Relaxed structures: amorphous SiO2/HfO2 with an oxide layer of 75% Ho and 25% Mo

Each slab has the added oxide between SiO2 below and HfO2 above. Learned potentials melted, quenched and relaxed it. DFT then relaxed only its middle, for up to 12 steps.

A slab (Hf24Ho6Mo2O111Si24), relaxed in r2SCAN:
167
Lattice="10.5 0 0 0 10.5 0 0 0 30" pbc="T T F"
O 4.412 6.795 5.461
O 7.144 5.593 5.562
O 6.762 8.245 5.6
O 9.366 8.758 5.609
O 7.743 0.365 5.795
O 1.712 7.989 5.791
O 9.973 4.476 6.043
O 1.966 5.513 5.997
Si 6.051 6.814 5.976
Si 2.872 6.86 6.181
Si 7.913 9.271 6.189
O 7.751 3.126 6.34
Si 8.308 4.665 6.366
Si 0.274 8.526 6.429
O 5.55 1.588 6.47
Si 7.18 1.645 6.67
Si 0.908 4.649 6.902
O 0.64 10.018 6.92
O 3.124 0.401 7.021
O 1.903 3.441 7.425
Si 4.538 0.977 7.588
O 5.881 6.712 7.588
O 10.245 7.582 7.628
O 8.402 5.485 7.763
O 3.268 7.054 7.759
O 7.734 9.245 7.838
Si 1.796 0.036 7.891
O 4.245 4.676 7.963
O 7.498 1.3 8.248
O 0.429 5.288 8.335
Si 4.544 6.226 8.346
Si 3.195 3.532 8.438
Si 9.655 6.299 8.413
O 5.365 10.351 8.439
O 4.045 2.17 8.546
O 1.057 1.199 8.786
Si 6.973 10.341 8.797
O 2.264 9.379 8.936
O 2.417 3.361 9.899
O 4.686 6.212 9.932
O 9.32 6.79 9.919
Si 1.859 1.848 10.114
O 6.982 10.248 10.374
O 3.045 0.756 10.524
Si 2.667 9.663 10.483
O 7.059 6.114 10.917
O 9.505 10.407 10.883
O 3.726 8.608 11.062
Si 5.527 5.653 11.234
Si 8.405 6.896 11.258
O 0.825 1.728 11.368
O 5.382 4.071 11.497
O 1.389 9.567 11.518
Si 8.076 10.001 11.529
Si 0.294 0.248 11.78
O 8.083 8.409 11.775
O 2.349 6.656 12.379
O 4.963 6.689 12.405
Si 3.668 7.66 12.395
O 9.236 6.294 12.524
O 7.752 0.534 12.725
Ho 6.238 2.485 12.789
O 7.199 4.652 13.074
O 10.485 0.104 13.355
O 4.957 0.583 13.56
O 1.27 4.318 13.587
Si 1.914 5.81 13.697
O 3.405 8.666 13.667
Si 9.48 6.481 14.102
O 7.894 2.612 14.335
O 0.614 6.743 14.253
Hf 8.956 1.024 14.549
Ho 1.359 8.916 14.538
O 5.439 3.474 14.621
O 3.101 5.791 14.741
O 8.876 7.866 14.689
Mo 6.845 4.721 14.761
Si 1.412 3.453 14.973
O 8.923 5.254 14.989
Mo 4.352 10.296 15.014
O 0.229 2.312 15.095
O 2.824 2.736 15.092
O 6.164 6.277 15.105
O 2.577 0.052 15.449
O 7.684 10.162 15.427
O 5.061 8.843 15.672
O 10.193 9.78 15.782
Si 8.722 8.994 15.854
O 5.1 0.995 16.208
O 1.093 4.357 16.316
Ho 4.15 6.75 16.272
Hf 4.296 2.932 16.393
O 2.213 8.076 16.436
O 7.305 4.043 16.509
Ho 9.4 3.614 16.572
O 9.017 1.473 16.667
Ho 0.804 0.902 17.005
O 4.839 4.704 16.953
O 8.328 8.433 17.294
Ho 7.083 1.01 17.723
O 2.901 2.854 17.896
O 5.522 2.594 18.228
O 0.263 2.745 18.238
O 2.873 6.087 18.168
Hf 6.472 4.551 18.321
O 0.317 6.197 18.258
O 5.51 6.581 18.262
Hf 1.624 7.825 18.282
O 0.619 9.648 18.292
O 5.97 9.668 18.422
Hf 1.632 4.404 18.458
Hf 6.984 7.913 18.739
O 8.08 3.256 18.785
O 7.938 5.95 18.826
O 8.55 0.662 19.323
O 3.227 0.755 19.451
O 3.228 8.189 19.498
Hf 4.131 2.507 19.753
Hf 9.56 2.489 19.844
Hf 4.178 6.23 19.822
Hf 9.609 6.333 19.854
Hf 9.844 9.742 19.862
Hf 4.522 9.822 19.866
O 3.001 4.361 19.997
O 8.484 8.161 20.028
O 0.107 4.442 20.213
O 5.569 4.589 20.189
O 0.483 7.89 20.276
O 0.347 0.955 20.398
O 5.574 1.038 20.4
O 5.628 7.909 20.392
O 4.418 2.715 21.98
O 9.672 2.714 21.956
O 4.417 6.215 21.979
O 9.67 6.213 21.956
O 4.417 9.714 21.98
O 9.67 9.713 21.956
O 1.7 2.707 22.165
O 6.945 2.716 22.163
O 1.699 6.209 22.162
O 6.944 6.214 22.164
O 1.699 9.71 22.165
O 6.942 9.715 22.166
Hf 0.585 0.959 22.444
Hf 0.585 4.458 22.441
Hf 0.584 7.96 22.441
Hf 5.83 0.965 22.461
Hf 5.83 4.464 22.462
Hf 5.83 7.963 22.461
Hf 8.422 2.713 23.544
Hf 8.422 6.212 23.543
Hf 8.421 9.713 23.543
Hf 3.165 2.708 23.563
Hf 3.164 6.208 23.561
Hf 3.165 9.708 23.563
O 4.46 0.962 23.935
O 9.712 0.963 23.911
O 4.46 4.462 23.937
O 9.715 4.46 23.912
O 4.46 7.96 23.936
O 9.714 7.964 23.91
O 2.017 0.958 23.984
O 7.274 0.966 23.978
O 2.017 4.459 23.979
O 7.275 4.465 23.98
O 2.017 7.958 23.979
O 7.275 7.963 23.978

A slab (Hf24Ho6Mo2O111Si24), relaxed in r2SCAN:
167
Lattice="10.5 0 0 0 10.5 0 0 0 30" pbc="T T F"
O 4.008 6.889 5.446
O 0.987 2.714 5.584
O 1.86 5.415 5.572
O 1.375 8.033 5.63
O 0.278 0.039 5.776
O 5.607 4.732 5.816
O 6.736 7.254 5.83
Si 2.464 6.873 6.042
O 9.162 8.438 5.984
Si 5.41 6.345 6.14
O 5.872 1.86 6.167
Si 0.933 4.253 6.205
O 9.908 4.815 6.311
Si 0.179 8.973 6.283
Si 1.073 1.298 6.435
O 6.916 9.828 6.429
Si 6.163 3.413 6.633
Si 7.649 8.38 6.621
O 2.594 0.757 6.657
O 7.766 3.491 6.652
Si 6.219 0.589 7.164
Si 8.824 4.387 7.451
O 1.383 4.031 7.735
O 5.21 6.527 7.738
O 2.664 7.051 7.662
O 4.829 0.07 7.86
O 0.377 8.959 7.881
O 0.527 1.597 7.965
Si 3.307 0.58 8.111
O 5.564 3.476 8.134
O 8.032 5.595 8.131
O 7.77 8.082 8.232
O 7.292 1.156 8.276
Si 3.836 6.4 8.589
O 3.392 2.081 8.734
Si 0.557 3.048 8.714
O 9.531 3.603 8.692
O 3.46 4.846 8.712
Si 4.21 3.451 8.998
O 2.446 10.055 9.074
Si 8.084 6.851 9.205
Si 1.144 9.156 9.341
Si 7.355 0.818 9.898
O 4.116 6.929 10.049
O 7.97 9.842 10.037
O 9.274 7.56 10.138
O 0.571 2.944 10.347
O 7.128 6.255 10.343
O 1.838 8.03 10.328
O 0.067 9.835 10.35
O 4.646 3.427 10.52
O 5.889 0.701 10.615
O 8.407 1.847 10.641
Si 9.178 9.088 10.787
Si 3.289 7.85 11.077
Si 9.558 2.909 11.174
O 4.313 9.069 11.305
O 8.765 4.324 11.4
Si 7.591 5.464 11.709
Si 4.915 0.027 11.785
O 3.555 0.856 12.042
Si 4.98 3.803 12.03
O 6.144 4.9 12.163
O 8.862 9.306 12.366
O 10.181 2.286 12.546
O 3.077 7.037 12.471
O 3.525 4.385 12.61
O 5.498 2.55 12.812
O 8.042 6.513 12.807
Ho 1.984 1.754 13.013
O 5.837 10.196 13.12
Si 3.345 5.775 13.461
Ho 7.216 8.29 13.554
Ho 9.087 0.77 13.727
O 1.013 0.1 14.151
O 1.889 5.576 14.3
O 4.545 5.943 14.476
Ho 5.546 1.59 14.594
O 7.64 1.944 14.842
O 3.144 2.088 14.753
O 8.223 9.623 14.969
O 10.133 7.314 15.218
O 10.225 1.7 15.499
Mo 0.625 5.921 15.591
O 7.392 7.179 15.63
Si 0.74 0.456 15.707
O 10.019 4.623 15.843
O 4.993 0.073 16.189
Ho 5.77 5.639 16.222
O 5.073 3.238 16.331
O 4.92 7.75 16.428
Hf 8.7 8.443 16.404
Ho 8.596 2.751 16.555
O 10.412 9.848 16.62
Hf 3.187 2.408 16.692
O 1.882 0.726 16.859
O 1.337 6.507 17.107
Mo 5.414 9.208 17.201
O 1.789 3.617 17.309
O 7.276 4.393 17.25
O 7.153 9.088 17.69
O 7.289 1.798 18.18
O 9.848 1.859 18.415
O 4.295 1.967 18.412
Hf 5.96 3.314 18.395
O 4.819 5.124 18.369
O 9.606 8.454 18.466
O 4.388 9.197 18.613
Hf 0.484 10.486 18.591
O 10.159 5.206 18.82
Hf 0.75 3.359 19.037
Hf 0.622 7.073 19.016
O 1.641 8.982 19.26
O 1.658 1.412 19.459
O 2.367 6.662 19.834
O 7.552 6.905 19.933
Hf 8.377 1.658 19.966
O 7.42 3.609 19.977
O 2.352 3.79 20.108
Hf 3.831 5.256 20.087
Hf 3.451 1.844 20.205
Hf 8.586 5.232 20.181
Hf 3.408 8.588 20.243
Hf 8.368 8.734 20.163
O 7.368 10.432 20.233
O 9.898 10.451 20.378
O 4.819 3.436 20.592
O 9.91 3.39 20.654
O 4.685 7.062 20.681
O 10.009 7.051 20.687
O 4.152 10.488 20.706
O 3.474 1.734 22.291
O 8.724 1.738 22.279
O 3.474 5.234 22.291
O 8.728 5.24 22.276
O 3.47 8.741 22.291
O 8.724 8.748 22.276
O 0.756 1.739 22.482
O 6.002 1.736 22.485
O 0.756 5.236 22.478
O 6.002 5.239 22.477
O 0.753 8.74 22.484
O 6 8.739 22.478
Hf 4.888 3.487 22.771
Hf 10.141 3.486 22.762
Hf 4.887 6.988 22.771
Hf 10.143 6.988 22.76
Hf 4.885 10.487 22.774
Hf 10.139 10.49 22.764
Hf 2.225 1.735 23.877
Hf 7.479 1.736 23.867
Hf 2.224 5.233 23.875
Hf 7.478 5.239 23.861
Hf 2.224 8.737 23.877
Hf 7.477 8.739 23.863
O 3.522 3.483 24.247
O 8.772 3.489 24.232
O 3.522 6.986 24.247
O 8.775 6.991 24.229
O 8.773 10.49 24.24
O 1.077 3.488 24.298
O 6.333 3.491 24.292
O 1.08 6.985 24.293
O 6.334 6.989 24.291
O 1.078 10.489 24.298
O 3.521 10.486 24.252
O 6.332 10.485 24.296

A slab (Hf24Ho6Mo2O111Si24), relaxed in r2SCAN:
167
Lattice="10.5 0 0 0 10.5 0 0 0 30" pbc="T T F"
O 7.545 0.778 5.371
O 10.329 0.141 5.487
O 1.851 8.677 5.599
O 4.796 1.503 5.715
O 2.401 5.958 5.816
O 2.276 0.732 5.865
O 6.737 3.185 5.883
Si 8.825 0.057 6.099
Si 6.364 1.635 6.128
O 4.416 7.71 6.1
O 8.548 8.969 6.094
Si 1.202 10.078 6.192
O 6.147 5.694 6.295
Si 2.773 7.508 6.252
O 2.776 3.269 6.375
Si 3.366 1.736 6.481
O 0.393 4.509 6.831
Si 2.027 4.667 6.784
Si 6.69 4.343 6.995
O 9.346 6.672 7.035
Si 5.548 6.995 7.056
Si 8.456 7.984 7.36
O 8.212 4.478 7.538
O 8.913 0.657 7.631
Si 9.656 5.201 7.646
O 6.854 7.806 7.568
O 6.475 1.238 7.71
O 0.888 9.844 7.782
O 2.497 7.604 7.851
O 3.584 1.217 7.997
O 5.593 3.934 8.137
O 2.55 5.073 8.273
O 4.798 6.534 8.416
Si 7.773 1.135 8.693
O 9.142 8.653 8.664
Si 3.217 6.475 8.762
Si 0.05 9.358 9.085
O 10.115 5.268 9.194
O 8.219 2.54 9.343
Si 3.928 0.856 9.521
O 0.505 2.768 9.656
Si 5.326 3.54 9.718
O 4.582 9.893 9.751
O 7.557 0.157 9.923
O 10.407 0.257 9.968
O 5.034 1.972 9.977
O 0.989 8.539 10.064
O 2.503 1.03 10.303
Si 0.082 4.196 10.324
O 4.003 4.27 10.296
O 2.617 6.677 10.256
Si 0.93 1.404 10.469
O 6.655 8.113 10.555
O 6.588 3.945 10.693
Si 7.947 3.062 10.844
Si 5.47 9.117 10.921
O 1.418 4.598 11.135
Si 1.304 7.344 11.097
O 9.242 3.967 11.312
O 10.365 6.732 11.444
Si 2.981 4.428 11.524
Si 7.563 0.217 11.576
Ho 8.361 7.58 11.746
O 4.397 8.253 11.751
O 7.827 1.842 11.915
O 6.019 10.317 11.914
O 0.716 1.802 12.045
O 8.57 9.665 12.207
O 3.559 5.622 12.448
O 2.044 7.663 12.534
O 2.939 3.215 12.641
Si 3.625 7.29 12.726
Si 1.516 2.583 13.235
O 7.594 6.226 13.232
O 0.746 3.858 13.874
Ho 9.037 4.2 14.202
O 4.317 7.132 14.161
O 1.927 1.465 14.335
Ho 2.963 5.093 14.708
Hf 6.277 6.323 14.761
O 1.579 9.18 15.064
O 5.071 4.77 15.244
Mo 1.342 0.247 15.633
O 7.769 5.203 15.637
O 10.142 0.451 15.904
O 9.1 3.081 15.926
O 2.224 6.598 16.136
O 6.521 7.603 16.153
O 2.872 3.733 16.255
O 5.125 1.859 16.906
O 10.129 6.029 16.927
Hf 4.598 3.771 17.02
O 2.159 0.431 17.229
Hf 8.615 4.575 17.377
Mo 1.206 6.515 17.55
Ho 9.065 1.53 17.667
O 4.809 5.773 17.997
Hf 6.227 7.365 18.087
O 7.387 0.216 18.208
Hf 5.452 0.592 18.325
O 7.503 3.136 18.269
O 5.05 9.047 18.279
O 10.144 3.502 18.423
O 1.214 8.113 18.419
O 1.805 5.193 18.552
O 7.613 5.771 18.624
O 10.249 0.106 18.798
O 4.082 3.592 18.988
O 7.781 8.224 19.099
Hf 1.598 0.345 19.222
O 3.734 0.555 19.547
O 1.694 2.163 19.946
O 5.784 1.813 20.029
Hf 0.592 4.043 20.038
Hf 4.24 5.498 19.969
O 10.386 6.206 20.021
Hf 8.033 9.995 20.05
O 8.572 1.443 20.233
O 5.599 6.982 20.173
Hf 7.442 3.01 20.299
Ho 4.269 8.789 20.331
O 2.829 6.989 20.379
Hf 3.825 2.406 20.491
Ho 8.144 6.655 20.538
Hf 0.936 7.793 20.525
O 2.099 9.545 20.782
O 9.212 4.195 20.92
O 5.832 4.333 20.934
O 9.564 8.925 20.925
O 6.188 9.696 20.922
O 2.632 4.26 20.962
O 0.704 2.884 22.573
O 4.205 2.884 22.57
O 7.708 2.886 22.568
O 0.697 8.136 22.565
O 4.206 8.134 22.565
O 7.716 8.136 22.565
O 0.704 0.163 22.759
O 4.205 0.159 22.761
O 7.707 0.163 22.756
O 0.703 5.41 22.761
O 4.204 5.409 22.762
O 7.705 5.412 22.757
Hf 2.453 9.549 23.048
Hf 5.958 9.547 23.047
Hf 2.452 4.295 23.055
Hf 5.955 4.296 23.052
Hf 9.453 4.293 23.053
Hf 9.455 9.544 23.05
Hf 0.702 6.883 24.149
Hf 4.205 6.882 24.149
Hf 7.707 6.882 24.148
Hf 0.704 1.629 24.155
Hf 4.206 1.631 24.152
Hf 7.707 1.629 24.15
O 2.455 2.924 24.528
O 5.957 2.924 24.523
O 9.451 2.921 24.526
O 2.451 8.175 24.517
O 5.957 8.174 24.517
O 9.456 8.173 24.528
O 2.455 0.483 24.576
O 5.956 0.482 24.575
O 9.455 0.478 24.578
O 2.453 5.735 24.577
O 5.955 5.734 24.575
O 9.452 5.73 24.577

A slab (Hf24Ho6Mo2O111Si24), relaxed in r2SCAN:
167
Lattice="10.5 0 0 0 10.5 0 0 0 30" pbc="T T F"
O 6.318 6.711 5.447
O 3.939 5.173 5.47
O 8.316 8.392 5.626
O 1.421 1.264 5.701
O 9.181 1.003 5.767
O 1.202 4.577 5.766
O 3.978 0.631 5.902
O 5.67 9.144 5.934
O 0.269 9.429 5.902
O 8.992 4.563 5.964
O 10.44 6.802 5.973
O 6.534 1.057 6.126
Si 5.37 5.598 6.139
Si 6.825 8.054 6.209
Si 0.126 0.5 6.285
O 6.305 4.277 6.295
Si 9.786 8.22 6.332
Si 2.709 4.539 6.358
Si 10.389 5.257 6.446
Si 5.329 0.082 6.576
Si 2.78 1.459 6.57
O 3.137 3.019 6.655
Si 7.97 1.132 6.849
Si 7.769 4.099 6.954
O 8.038 2.604 7.484
O 4.993 6.322 7.54
O 2.613 5.385 7.742
O 7.034 8.044 7.837
O 0.086 0.824 7.897
O 9.595 8.329 7.948
O 8.042 10.459 7.961
O 2.591 0.856 8.071
O 10.423 5.112 8.081
O 5.168 0.045 8.199
O 7.86 4.992 8.303
Si 8.206 8.943 8.526
Si 3.793 6.082 8.583
Si 1.27 0.757 8.998
Si 9.235 4.966 9.173
O 3.466 7.436 9.444
O 4.223 2.185 9.556
Si 4.864 0.685 9.653
O 4.153 4.89 9.728
O 1.105 9.921 9.843
O 1.191 2.093 9.881
O 9.364 3.619 10.056
O 8.41 8.951 10.122
O 9.055 6.167 10.212
O 3.862 10.059 10.25
Si 4.187 3.484 10.547
O 6.112 0.884 10.693
Si 3.667 8.508 10.688
Si 1.538 2.281 11.443
O 2.848 3.259 11.531
O 5.51 3.314 11.495
O 4.995 8.127 11.504
Si 1.252 9.849 11.461
O 2.313 8.614 11.648
Si 9.229 3.339 11.65
Si 8.878 8.898 11.686
Si 8.55 6.186 11.757
Si 6.402 1.97 11.907
O 8.016 2.306 11.921
O 1.87 0.772 11.986
O 6.999 6.587 11.967
O 10.212 9.783 12.002
O 0.19 2.829 12.171
O 9.386 7.459 12.295
O 8.88 4.745 12.404
O 7.444 9.158 12.423
Si 6.277 7.972 12.485
O 6.008 1.453 13.377
O 5.774 7.954 13.984
O 0.538 4.878 14.473
O 1.962 1.019 14.58
O 9.463 0.988 14.72
O 1.002 7.724 14.743
Ho 4.137 1.667 14.82
O 3.406 5.779 14.919
Mo 1.651 6.107 15.034
Ho 7.194 1.396 15.397
O 5.716 3.119 15.365
Mo 0.504 1.07 15.563
O 5.239 10.49 15.607
Hf 5.958 8.651 15.83
O 7.75 9.446 16.062
O 3.316 3.155 16.169
Hf 4.776 4.588 16.285
O 5.88 6.418 16.288
O 8.722 6.356 16.326
Ho 9.757 8.211 16.437
O 0.609 2.582 16.455
O 8.187 2.959 16.511
Ho 9.756 4.454 16.55
O 0.645 10.19 16.69
O 1.284 5.972 16.762
O 6.036 4.4 17.937
Hf 7.148 6.374 17.862
O 5.931 8.329 17.897
O 6.214 1.313 18.01
Ho 2.34 2.914 18.114
O 3.54 4.964 18.137
O 3.476 0.887 18.189
O 0.712 8.075 18.189
O 8.784 1.127 18.337
O 8.565 8.021 18.314
O 8.51 4.772 18.405
O 3.234 8.145 18.4
Hf 7.504 2.82 18.487
Ho 7.372 9.936 18.496
O 0.719 4.391 18.565
Hf 2.071 6.444 18.722
Hf 2.054 9.95 18.727
O 1.089 1.352 18.946
O 5.935 6.419 19.626
Hf 4.795 1.185 19.707
Hf 4.837 4.635 19.792
Hf 4.771 8.165 19.754
Hf 9.953 0.978 19.922
Hf 9.838 4.827 19.944
Hf 9.912 8.083 19.877
O 6.043 2.926 20.02
O 5.819 9.921 19.986
O 3.473 2.959 20.136
O 0.632 9.739 20.127
O 8.934 2.9 20.244
O 0.692 6.432 20.159
O 3.441 6.362 20.318
O 8.652 9.837 20.326
O 3.342 9.911 20.315
O 8.669 6.432 20.395
O 4.598 1.139 21.982
O 9.848 1.138 21.98
O 4.598 4.644 21.981
O 9.848 4.647 21.977
O 4.599 8.144 21.981
O 9.85 8.145 21.979
O 2.071 1.148 22.175
O 7.32 1.149 22.175
O 2.071 4.647 22.176
O 7.319 4.648 22.174
O 2.071 8.147 22.174
O 7.322 8.146 22.174
Hf 3.185 2.898 22.468
Hf 8.434 2.899 22.464
Hf 3.186 6.398 22.465
Hf 8.436 6.397 22.462
Hf 3.186 9.897 22.464
Hf 8.436 9.898 22.462
Hf 0.6 1.144 23.564
Hf 5.851 1.145 23.566
Hf 0.599 4.646 23.563
Hf 5.851 4.646 23.566
Hf 0.6 8.146 23.563
Hf 5.852 8.146 23.565
O 4.557 2.896 23.939
O 9.808 2.898 23.933
O 4.557 6.4 23.937
O 9.807 6.399 23.936
O 4.558 9.898 23.937
O 9.807 9.897 23.936
O 1.748 2.896 23.991
O 6.999 2.898 23.991
O 1.748 6.396 23.989
O 6.999 6.395 23.99
O 1.748 9.896 23.988
O 6.999 9.896 23.988

A slab (Hf24Ho6Mo2O111Si24), relaxed in r2SCAN:
167
Lattice="10.5 0 0 0 10.5 0 0 0 30" pbc="T T F"
O 1.486 5.811 5.385
O 2.027 2.975 5.641
O 1.448 0.438 5.679
O 0.643 8.482 5.742
O 9.312 0.175 6.06
O 3.98 1.221 6.056
O 10.128 4.132 6.138
Si 1.259 4.335 6.099
O 6.756 0.891 6.222
Si 1.515 7.2 6.294
O 5.111 9.277 6.303
Si 0.287 9.986 6.301
Si 2.407 1.551 6.375
O 3.102 7.544 6.508
Si 5.26 0.381 6.627
Si 8.188 0.898 7.034
Si 4.492 8.036 7.186
O 7.865 5.227 7.315
O 8.543 2.497 7.361
Si 9.067 4.085 7.394
O 5.612 6.841 7.382
O 1.867 4.511 7.602
O 0.76 6.857 7.7
O 0.387 9.993 7.924
O 2.063 1.444 8.005
O 5.217 0.581 8.228
Si 6.961 6.324 8.18
O 8.077 10.421 8.379
Si 0.943 5.465 8.522
O 10.018 4.666 8.645
O 7.754 7.709 8.613
O 4.125 8.691 8.643
Si 0.948 0.635 8.925
Si 7.76 9.154 9.336
Si 4.861 9.972 9.336
O 10.325 1.753 9.353
O 6.646 5.455 9.532
O 6.287 9.451 9.945
O 1.51 5.929 9.954
O 8.399 3.478 10.271
O 1.435 10.417 10.257
O 3.961 10.486 10.546
Si 9.394 2.229 10.579
O 8.833 8.967 10.562
Si 7.477 4.744 10.727
O 8.349 1.04 10.929
Si 2.585 0.092 11.412
O 8.443 5.857 11.364
Si 1.671 5.694 11.539
O 5.796 1.627 11.618
O 1.954 4.122 11.651
O 10.353 2.502 11.886
O 6.428 4.233 11.856
Si 7.175 0.879 12.028
O 2.413 1.631 11.963
Si 8.734 9.229 12.145
O 2.971 6.431 12.185
Si 1.445 2.82 12.418
O 0.341 6.135 12.367
O 7.199 9.831 12.508
O 2.438 9.6 12.622
Si 6.097 2.881 12.658
Si 9.258 6.238 12.696
O 8.866 7.814 13.005
O 9.58 10.233 13.054
O 7.5 2.053 13.202
O 5.001 3.102 13.758
O 8.758 5.324 13.92
Mo 3.551 6.977 13.904
O 4.513 8.394 13.905
O 1.191 3.048 13.979
Ho 9.822 1.755 14.196
O 4.458 5.821 14.843
O 2.111 7.457 14.793
Ho 2.734 9.896 14.756
O 0.861 0.424 15.011
O 4.237 0.848 14.97
Ho 8.618 9.297 15.01
Si 4.663 2.342 15.215
Si 9.052 4.956 15.521
O 9.473 3.389 15.672
O 10.466 5.722 15.813
O 8.913 0.706 15.854
O 3.564 3.363 15.867
O 6.971 8.315 15.951
O 5.981 2.672 16.134
Ho 1.421 3.815 16.238
O 9.997 8.724 16.418
O 7.816 5.348 16.47
Ho 5.149 4.646 16.755
O 1.958 9.114 16.824
Hf 0.78 7.233 16.936
Hf 0.351 0.138 16.955
O 2.274 5.768 17.065
O 4.592 8.992 17.101
O 1.581 1.776 17.167
Mo 6.296 8.864 17.5
O 6.888 0.011 17.58
Ho 7.777 2.141 17.644
O 6.521 4.073 18.324
O 9.713 6.717 18.287
O 6.679 7.161 18.335
O 9.489 0.819 18.357
O 9.113 3.794 18.581
O 1.416 3.862 18.612
O 3.955 3.881 18.62
Hf 3.026 9.073 18.628
O 3.913 0.479 18.655
Hf 7.984 5.493 18.673
O 4.002 7.122 18.721
Hf 2.534 2.055 18.941
O 1.513 7.583 18.942
O 1.38 10.356 19.026
Hf 2.61 5.555 19.11
O 6.125 9.141 19.613
O 6.414 1.932 19.705
Hf 5.412 3.758 20.087
Hf 10.425 3.754 20.12
Hf 5.238 0.415 20.17
Hf 10.262 0.458 20.155
Hf 5.373 7.218 20.16
Hf 10.395 7.186 20.162
O 1.153 2.058 20.349
O 6.519 5.544 20.293
O 1.133 5.536 20.47
O 3.966 2.131 20.636
O 9.103 5.607 20.558
O 9.534 9.036 20.557
O 3.804 9.061 20.608
O 9.173 2.116 20.707
O 3.993 5.509 20.664
O 5.118 0.317 22.284
O 10.364 0.326 22.272
O 5.121 3.819 22.282
O 10.366 3.824 22.276
O 5.122 7.311 22.287
O 10.369 7.32 22.277
O 2.591 0.312 22.468
O 7.837 0.327 22.476
O 2.591 3.811 22.47
O 7.839 3.829 22.481
O 2.595 7.31 22.475
O 7.84 7.323 22.479
Hf 3.707 2.063 22.762
Hf 8.953 2.076 22.761
Hf 3.709 5.56 22.765
Hf 8.955 5.575 22.765
Hf 3.707 9.063 22.767
Hf 8.952 9.076 22.759
Hf 1.117 0.314 23.856
Hf 6.369 0.322 23.87
Hf 1.119 3.812 23.86
Hf 6.368 3.822 23.872
Hf 1.12 7.312 23.861
Hf 6.37 7.319 23.874
O 5.074 2.071 24.239
O 10.325 2.072 24.232
O 5.071 5.563 24.247
O 10.323 5.57 24.238
O 5.071 9.069 24.245
O 10.322 9.075 24.23
O 2.267 2.06 24.283
O 7.517 2.073 24.292
O 2.264 5.559 24.284
O 7.517 5.575 24.298
O 2.262 9.062 24.284
O 7.514 9.073 24.289
